Relaxed structures: P213 RuSi(100) on R-3m AgScO2(01-12)

2 cells of RuSi(100) on 2 of AgScO2(01-12), with [01-1] along [2-1-10]; the film is strained by −2.8% and −3.8% in the plane and +4.7% along its normal. The learned potential PET-MAD placed the film on the substrate, for up to three pairs of terminations. DFT then relaxed up to 6 Å on each side of the interface, with the rest of the substrate held and the rest of the film rigid, and the same atoms of each slab alone.

The interface (14 Ag, 28 O, 40 Ru, 14 Sc and 40 Si atoms), relaxed in r2SCAN+rVV10:
136
Lattice="6.3988 0 0 0 6.4604 0 0 0 56" pbc="T T F"
O 3.198 3.623 7.21
O 6.398 3.623 7.21
Ag 3.199 1.649 7.789
Ag 6.398 1.649 7.789
Sc 1.601 4.682 7.799
Sc 4.8 4.682 7.799
O 0 6.079 8.235
O 3.2 6.079 8.235
O 1.6 4.469 9.813
O 4.8 4.469 9.813
Sc 0 5.757 10.319
Sc 3.199 5.757 10.319
Ag 1.601 2.486 10.395
Ag 4.8 2.486 10.395
O 1.601 0.5 10.93
O 4.8 0.5 10.93
O 0 5.272 12.389
O 3.199 5.272 12.389
Sc 1.6 0.061 12.98
Sc 4.799 0.061 12.98
Ag 0 3.292 12.98
Ag 3.199 3.292 12.98
O 0 1.311 13.571
O 3.199 1.311 13.571
O 1.6 6.064 15.044
O 4.799 6.064 15.044
Sc 0 0.854 15.635
Sc 3.199 0.854 15.635
Ag 1.6 4.084 15.635
Ag 4.799 4.084 15.635
O 1.6 2.103 16.226
O 4.799 2.103 16.226
O 0 0.396 17.699
O 3.199 0.396 17.699
Sc 1.6 1.646 18.29
Sc 4.799 1.646 18.29
Ag 0 4.876 18.29
Ag 3.199 4.876 18.29
O 0 2.896 18.881
O 3.199 2.896 18.881
O 1.59 1.199 20.347
O 4.803 1.209 20.349
Sc 0.006 2.475 20.931
Ag 1.605 5.67 20.918
Ag 4.797 5.685 20.891
Sc 3.184 2.427 20.955
O 1.593 3.702 21.549
O 4.793 3.713 21.483
O 3.202 2.013 22.973
O 6.39 2.093 22.994
Ag 0.029 0.069 23.311
Sc 4.744 3.289 23.502
Sc 1.654 3.277 23.63
O 3.192 4.559 23.883
O 6.354 4.594 24.153
Ag 2.883 0.237 24.397
Si 5.942 5.088 25.799
Ru 0.457 0.955 25.929
Ru 3.65 4.157 25.958
Si 2.675 1.973 26.163
Si 5.167 2.503 26.694
Si 1.907 5.713 26.756
Ru 4.295 0.282 26.975
Ru 1.035 3.539 27.034
Ru 1.988 1.111 28.326
Ru 5.168 4.345 28.329
Si 6.19 0.237 28.362
Si 2.987 3.479 28.39
Si 0.4 2.862 29.248
Si 3.621 6.08 29.209
Ru 4.451 1.828 29.428
Ru 1.239 5.071 29.433
Ru 0.415 1.008 30.713
Ru 3.611 4.235 30.71
Si 2.587 1.89 30.878
Si 5.778 5.123 30.875
Si 5.196 2.485 31.651
Si 1.997 5.715 31.651
Ru 4.323 0.296 31.861
Ru 1.123 3.526 31.861
Ru 1.929 1.106 33.151
Ru 5.128 4.337 33.151
Si 6.155 0.227 33.371
Si 2.955 3.457 33.371
Si 0.355 2.855 34.113
Si 3.554 6.086 34.113
Ru 4.426 1.818 34.321
Ru 1.226 5.048 34.321
Ru 0.427 1.004 35.613
Ru 3.627 4.234 35.613
Si 2.597 1.89 35.83
Si 5.796 5.12 35.83
Si 5.196 2.485 36.575
Si 1.997 5.715 36.575
Ru 4.323 0.296 36.785
Ru 1.123 3.526 36.785
Ru 1.929 1.106 38.074
Ru 5.128 4.337 38.074
Si 6.155 0.227 38.294
Si 2.955 3.457 38.294
Si 0.355 2.855 39.036
Si 3.554 6.086 39.036
Ru 4.426 1.818 39.245
Ru 1.226 5.048 39.245
Ru 0.427 1.004 40.536
Ru 3.627 4.234 40.536
Si 2.597 1.89 40.754
Si 5.796 5.12 40.754
Si 5.196 2.485 41.498
Si 1.997 5.715 41.498
Ru 4.323 0.296 41.708
Ru 1.123 3.526 41.708
Ru 1.929 1.106 42.998
Ru 5.128 4.337 42.998
Si 6.155 0.227 43.218
Si 2.955 3.457 43.218
Si 0.356 2.861 43.959
Si 3.555 6.091 43.959
Ru 4.434 1.825 44.158
Ru 1.235 5.055 44.158
Ru 0.411 0.992 45.452
Ru 3.611 4.222 45.452
Si 2.579 1.877 45.628
Si 5.778 5.107 45.628
Ru 4.29 0.274 46.532
Si 5.181 2.471 46.477
Ru 1.091 3.504 46.532
Si 1.982 5.701 46.477
Ru 1.943 1.205 47.873
Ru 5.143 4.435 47.873
Si 6.196 0.235 48.059
Si 2.996 3.465 48.059
Ru 4.58 1.784 48.835
Si 0.349 2.826 48.797
Ru 1.38 5.014 48.835
Si 3.548 6.056 48.797

The strained slab of P213 RuSi(100) alone (40 Ru and 40 Si atoms), relaxed in r2SCAN+rVV10:
80
Lattice="6.3988 0 0 0 6.4604 0 0 0 35.84" pbc="T T F"
Ru 0.447 0.934 6.476
Ru 3.646 4.165 6.476
Si 2.62 1.983 6.579
Si 5.82 5.214 6.579
Si 5.192 2.531 7.213
Si 1.993 5.761 7.213
Ru 4.242 0.369 7.506
Ru 1.043 3.6 7.506
Ru 1.968 1.179 8.826
Ru 5.168 4.409 8.826
Si 6.187 0.295 8.852
Si 2.987 3.525 8.852
Si 0.399 2.923 9.73
Si 3.599 6.154 9.729
Ru 4.437 1.897 9.919
Ru 1.237 5.127 9.919
Ru 0.405 1.065 11.201
Ru 3.604 4.295 11.201
Si 2.575 1.951 11.373
Si 5.775 5.181 11.373
Si 5.186 2.544 12.144
Si 1.986 5.774 12.144
Ru 4.312 0.355 12.355
Ru 1.113 3.585 12.355
Ru 1.918 1.165 13.644
Ru 5.117 4.396 13.644
Si 6.144 0.286 13.864
Si 2.945 3.516 13.864
Si 0.344 2.914 14.606
Si 3.543 6.145 14.606
Ru 4.415 1.877 14.814
Ru 1.216 5.107 14.814
Ru 0.417 1.063 16.106
Ru 3.616 4.293 16.106
Si 2.587 1.949 16.324
Si 5.786 5.179 16.324
Si 5.186 2.544 17.068
Si 1.986 5.774 17.068
Ru 4.312 0.355 17.278
Ru 1.113 3.585 17.278
Ru 1.918 1.165 18.568
Ru 5.117 4.396 18.568
Si 6.144 0.286 18.787
Si 2.945 3.516 18.787
Si 0.344 2.914 19.53
Si 3.543 6.145 19.53
Ru 4.415 1.877 19.738
Ru 1.216 5.107 19.738
Ru 0.417 1.063 21.03
Ru 3.616 4.293 21.03
Si 2.587 1.949 21.247
Si 5.786 5.179 21.247
Si 5.186 2.544 21.991
Si 1.986 5.774 21.991
Ru 4.312 0.355 22.201
Ru 1.113 3.585 22.201
Ru 1.918 1.165 23.491
Ru 5.117 4.396 23.491
Si 6.144 0.286 23.711
Si 2.945 3.516 23.711
Si 0.346 2.92 24.452
Si 3.545 6.15 24.452
Ru 4.424 1.884 24.651
Ru 1.224 5.114 24.651
Ru 0.401 1.051 25.945
Ru 3.6 4.281 25.945
Si 2.568 1.936 26.121
Si 5.768 5.166 26.121
Ru 4.28 0.333 27.026
Si 5.171 2.53 26.971
Ru 1.081 3.563 27.026
Si 1.972 5.76 26.971
Ru 1.933 1.264 28.366
Ru 5.132 4.494 28.366
Si 6.185 0.294 28.552
Si 2.986 3.524 28.552
Ru 4.569 1.843 29.329
Si 0.339 2.885 29.29
Ru 1.37 5.073 29.329
Si 3.538 6.115 29.29
